Relaxed crystal structures

Y3TlC (Pm-3m), relaxed in r2SCAN+rVV10:
{"group": "Pm-3m", "cell": {"a": 4.894}, "sites": [["Y", "3c", 0, 0.5, 0.5], ["Tl", "1a", 0, 0, 0], ["C", "1b", 0.5, 0.5, 0.5]]}

Y4C7 (P21/c), relaxed in r2SCAN+rVV10:
{"group": "P2_1/c", "cell": {"a": 3.7, "b": 13.689, "c": 6.449, "beta": 104.6}, "sites": [["Y", "4e", 0.0548, 0.1633, 0.1612], ["Y", "4e", 0.3675, 0.0555, 0.7395], ["C", "2a", 0, 0, 0], ["C", "4e", 0.2656, 0.6046, 0.0488], ["C", "4e", 0.379, 0.6963, 0.0463], ["C", "4e", 0.468, 0.2161, 0.9237]]}
